Relaxed structures: Cs2CdS2

One point defect at a time was put into Cs2CdS2: Cd vacancy; S interstitial. The perfect cell has 50 atoms. Its lattice was held, and the atoms relaxed.

Cs2CdS2 (Ibam), relaxed in r2SCAN+D4:
{"group": "Ibam", "cell": {"a": 7.394, "b": 13.977, "c": 6.735}, "sites": [["Cd", "4a", 0, 0, 0.25], ["Cs", "8j", 0.1614, 0.3516, 0.5], ["S", "8j", 0.1862, 0.0994, 0.5]]}

A neutral Cd vacancy in Cs2CdS2 (Ibam), 50-atom cell, spin-polarized, relaxed in r2SCAN:
{"group": "C2", "cell": {"a": 21.618, "b": 14.038, "c": 15.438, "beta": 131.15}, "sites": [["Cd", "2a", 0, 0.8473, 0], ["Cd", "4c", 0.1019, 0.3514, 0.4003], ["Cd", "4c", 0.1025, 0.846, 0.9047], ["Cd", "4c", 0.2003, 0.3541, 0.2979], ["Cd", "4c", 0.2018, 0.8496, 0.805], ["Cs", "4c", 0.0142, 0.9918, 0.6481], ["Cs", "4c", 0.0168, 0.2018, 0.1445], ["Cs", "4c", 0.078, 0.4865, 0.7251], ["Cs", "4c", 0.0878, 0.6997, 0.2544], ["Cs", "4c", 0.1143, 0.7076, 0.5466], ["Cs", "4c", 0.1149, 0.5003, 0.0414], ["Cs", "4c", 0.1658, 0.2149, 0.6407], ["Cs", "4c", 0.1835, 0.9984, 0.1541], ["Cs", "4c", 0.2108, 0.0055, 0.4501], ["Cs", "4c", 0.2146, 0.1938, 0.9487], ["S", "4c", 0.0149, 0.2405, 0.6673], ["S", "4c", 0.0213, 0.9471, 0.1586], ["S", "4c", 0.0752, 0.4486, 0.2352], ["S", "4c", 0.0792, 0.7471, 0.744], ["S", "4c", 0.1267, 0.7509, 0.0671], ["S", "4c", 0.1333, 0.4605, 0.5548], ["S", "4c", 0.176, 0.2513, 0.1391], ["S", "4c", 0.177, 0.9535, 0.646], ["S", "4c", 0.2285, 0.9429, 0.9705], ["S", "4c", 0.2291, 0.2575, 0.4632]]}

A neutral Cd vacancy in Cs2CdS2 (Ibam), 50-atom cell, spin-polarized, relaxed in PBEsol:
{"group": "C2", "cell": {"a": 21.33, "b": 13.807, "c": 15.231, "beta": 131.2}, "sites": [["Cd", "2a", 0, 0.8466, 0], ["Cd", "4c", 0.1021, 0.3513, 0.4002], ["Cd", "4c", 0.1027, 0.8455, 0.9051], ["Cd", "4c", 0.2006, 0.3546, 0.2975], ["Cd", "4c", 0.2013, 0.8497, 0.8049], ["Cs", "4c", 0.0141, 0.9916, 0.649], ["Cs", "4c", 0.0174, 0.2025, 0.1447], ["Cs", "4c", 0.0764, 0.4851, 0.7203], ["Cs", "4c", 0.0881, 0.7005, 0.2546], ["Cs", "4c", 0.115, 0.7077, 0.5479], ["Cs", "4c", 0.1156, 0.4997, 0.0412], ["Cs", "4c", 0.1617, 0.2164, 0.6377], ["Cs", "4c", 0.1833, 0.9975, 0.1543], ["Cs", "4c", 0.211, 0.0053, 0.4507], ["Cs", "4c", 0.2141, 0.1944, 0.9487], ["S", "4c", 0.0154, 0.2394, 0.6701], ["S", "4c", 0.022, 0.9471, 0.1597], ["S", "4c", 0.0747, 0.4494, 0.2337], ["S", "4c", 0.0779, 0.7463, 0.7425], ["S", "4c", 0.1279, 0.75, 0.069], ["S", "4c", 0.1356, 0.4617, 0.5561], ["S", "4c", 0.1755, 0.2508, 0.1377], ["S", "4c", 0.1757, 0.9545, 0.6449], ["S", "4c", 0.2296, 0.9433, 0.9726], ["S", "4c", 0.2305, 0.2574, 0.4641]]}

A neutral Cd vacancy in Cs2CdS2 (Ibam), 50-atom cell, spin-polarized, relaxed in r2SCAN+D4:
{"group": "C2", "cell": {"a": 21.515, "b": 13.977, "c": 15.365, "beta": 131.14}, "sites": [["Cd", "2a", 0, 0.8475, 0], ["Cd", "4c", 0.1017, 0.3514, 0.4005], ["Cd", "4c", 0.1026, 0.8462, 0.9049], ["Cd", "4c", 0.2001, 0.354, 0.298], ["Cd", "4c", 0.2021, 0.8495, 0.8053], ["Cs", "4c", 0.0137, 0.9916, 0.6471], ["Cs", "4c", 0.0164, 0.2015, 0.1443], ["Cs", "4c", 0.0788, 0.4872, 0.7271], ["Cs", "4c", 0.0877, 0.6994, 0.2547], ["Cs", "4c", 0.1137, 0.7077, 0.5459], ["Cs", "4c", 0.1146, 0.5007, 0.0414], ["Cs", "4c", 0.1674, 0.2143, 0.6421], ["Cs", "4c", 0.184, 0.9988, 0.1546], ["Cs", "4c", 0.2107, 0.0057, 0.4495], ["Cs", "4c", 0.2141, 0.1935, 0.9478], ["S", "4c", 0.0153, 0.2402, 0.6664], ["S", "4c", 0.0216, 0.9477, 0.1593], ["S", "4c", 0.0745, 0.4489, 0.2348], ["S", "4c", 0.0791, 0.7466, 0.7438], ["S", "4c", 0.1272, 0.7506, 0.068], ["S", "4c", 0.1326, 0.4607, 0.5552], ["S", "4c", 0.1754, 0.2508, 0.1384], ["S", "4c", 0.1769, 0.954, 0.6457], ["S", "4c", 0.2293, 0.9433, 0.9716], ["S", "4c", 0.2293, 0.2571, 0.4641]]}

A neutral S interstitial in Cs2CdS2 (Ibam), 50-atom cell, relaxed in r2SCAN:
51
Lattice="3.7132 -7.0189 -10.1511 3.7132 7.0189 -10.1511 11.1397 7.0189 3.3837" pbc="T T T"
Cd 7.379 0.038 -18.486
S 8.799 1.417 -16.855
Cd 7.384 0.024 -15.19
Cs 9.897 2.079 -13.571
S 8.743 -1.391 -13.511
S 6.063 1.452 -13.508
Cs 13.611 4.995 -13.535
S 9.857 5.634 -13.512
S 17.069 5.717 -13.481
Cd 7.407 0.033 -11.824
Cd 11.186 7.121 -11.844
S 4.374 4.984 -11.266
Cs 12.224 2.263 -10.365
Cs 6.131 -5.009 -10.208
Cs 9.833 -2.114 -10.172
Cs 8.716 4.901 -10.203
S 12.587 5.755 -10.164
S 9.698 8.409 -10.185
S 6.079 -1.424 -10.137
S 8.802 1.391 -10.135
Cs 4.902 1.956 -10.062
Cs 16.042 4.993 -10.131
Cs 13.689 9.321 -10.048
S 5.374 5.488 -9.503
Cd 11.136 7.082 -8.502
Cd 7.437 0.018 -8.447
Cs 4.986 -2.082 -6.848
S 8.783 -1.368 -6.755
S 6.014 1.371 -6.752
Cs 9.991 2.066 -6.789
Cs 13.623 4.985 -6.801
S 9.807 5.621 -6.827
S 12.486 8.482 -6.812
Cs 8.598 9.125 -6.836
S 13.588 1.385 -6.75
Cs 12.242 12.021 -6.747
Cs 6.332 4.881 -6.477
Cd 11.119 7.075 -5.151
Cd 7.429 0.044 -5.07
Cs 2.712 -1.98 -3.709
S 1.328 1.451 -3.488
S 12.501 5.697 -3.457
S 9.739 8.507 -3.513
Cs 13.619 9.205 -3.454
S 8.791 1.491 -3.414
Cs 4.886 2.078 -3.388
Cs 8.614 5.002 -3.425
Cs 12.294 2.142 -3.319
Cd 11.082 7.098 -1.815
S 9.437 5.871 -0.252
Cd 10.872 7.192 1.424

A neutral S interstitial in Cs2CdS2 (Ibam), 50-atom cell, relaxed in PBEsol:
51
Lattice="3.6603 -6.9034 -10.017 3.6603 6.9034 -10.017 10.981 6.9034 3.339" pbc="T T T"
Cd 7.282 0.024 -18.238
S 8.704 1.393 -16.633
Cd 7.281 0.019 -14.993
Cs 9.741 2.04 -13.4
Cs 13.404 4.922 -13.359
S 8.636 -1.379 -13.333
S 5.971 1.446 -13.334
S 9.704 5.534 -13.328
S 16.802 5.612 -13.297
Cd 7.302 0.035 -11.669
Cd 11.029 7.01 -11.684
S 4.285 4.888 -11.149
Cs 12.045 2.213 -10.264
Cs 6.03 -4.94 -10.068
Cs 8.601 4.834 -10.061
Cs 9.685 -2.067 -10.034
S 5.977 -1.407 -10.004
S 8.693 1.382 -10.002
Cs 15.818 4.923 -9.996
S 12.422 5.649 -10.027
S 9.54 8.281 -10.046
Cs 4.834 1.923 -9.935
Cs 13.496 9.152 -9.906
S 5.294 5.36 -9.382
Cd 10.978 6.968 -8.387
Cd 7.328 0.025 -8.336
Cs 4.923 -2.04 -6.756
S 8.669 -1.354 -6.667
S 5.908 1.363 -6.664
Cs 9.852 2.018 -6.7
Cs 13.421 4.912 -6.713
S 9.656 5.515 -6.735
S 12.322 8.356 -6.717
Cs 8.49 8.966 -6.741
S 13.389 1.377 -6.645
Cs 12.08 11.839 -6.649
Cs 6.241 4.818 -6.4
Cd 10.962 6.954 -5.078
Cd 7.321 0.048 -5.004
Cs 2.669 -1.927 -3.66
S 9.582 8.369 -3.461
S 1.329 1.442 -3.445
S 8.685 1.476 -3.37
Cs 8.49 4.928 -3.381
S 12.346 5.592 -3.41
Cs 13.42 9.042 -3.408
Cs 4.823 2.036 -3.339
Cs 12.126 2.094 -3.27
Cd 10.93 6.974 -1.787
S 9.294 5.754 -0.246
Cd 10.712 7.096 1.404

A neutral S interstitial in Cs2CdS2 (Ibam), 50-atom cell, relaxed in r2SCAN+D4:
51
Lattice="3.6969 -6.9883 -10.1022 3.6969 6.9883 -10.1022 11.0907 6.9883 3.3674" pbc="T T T"
Cd 7.35 0.033 -18.403
S 8.774 1.409 -16.778
Cd 7.354 0.024 -15.119
Cs 9.863 2.069 -13.505
Cs 13.557 4.97 -13.468
S 8.709 -1.393 -13.446
S 6.033 1.455 -13.444
S 9.817 5.599 -13.443
S 16.99 5.686 -13.418
Cd 7.374 0.034 -11.768
Cd 11.141 7.094 -11.787
S 4.336 4.951 -11.223
Cs 12.166 2.266 -10.312
Cs 6.111 -4.983 -10.158
Cs 8.68 4.874 -10.155
Cs 9.787 -2.113 -10.119
S 6.046 -1.425 -10.089
S 8.77 1.39 -10.084
Cs 15.972 4.965 -10.083
S 12.549 5.735 -10.113
S 9.645 8.374 -10.136
Cs 4.869 1.942 -10.015
Cs 13.636 9.293 -10.004
S 5.353 5.452 -9.471
Cd 11.089 7.055 -8.46
Cd 7.401 0.019 -8.406
Cs 4.958 -2.081 -6.812
Cs 9.957 2.058 -6.757
Cs 13.573 4.962 -6.768
S 9.76 5.589 -6.796
S 12.434 8.456 -6.777
Cs 8.556 9.088 -6.803
S 8.746 -1.369 -6.722
S 5.974 1.367 -6.718
S 13.52 1.391 -6.713
Cs 12.175 11.969 -6.714
Cs 6.309 4.853 -6.451
Cd 11.071 7.043 -5.124
Cd 7.396 0.045 -5.045
Cs 2.711 -1.97 -3.683
S 1.331 1.447 -3.467
S 9.692 8.475 -3.494
S 8.76 1.494 -3.399
Cs 4.856 2.07 -3.371
Cs 8.565 4.98 -3.41
S 12.455 5.666 -3.438
Cs 13.564 9.169 -3.436
Cs 12.238 2.137 -3.306
Cd 11.033 7.063 -1.803
S 9.376 5.85 -0.25
Cd 10.818 7.166 1.418
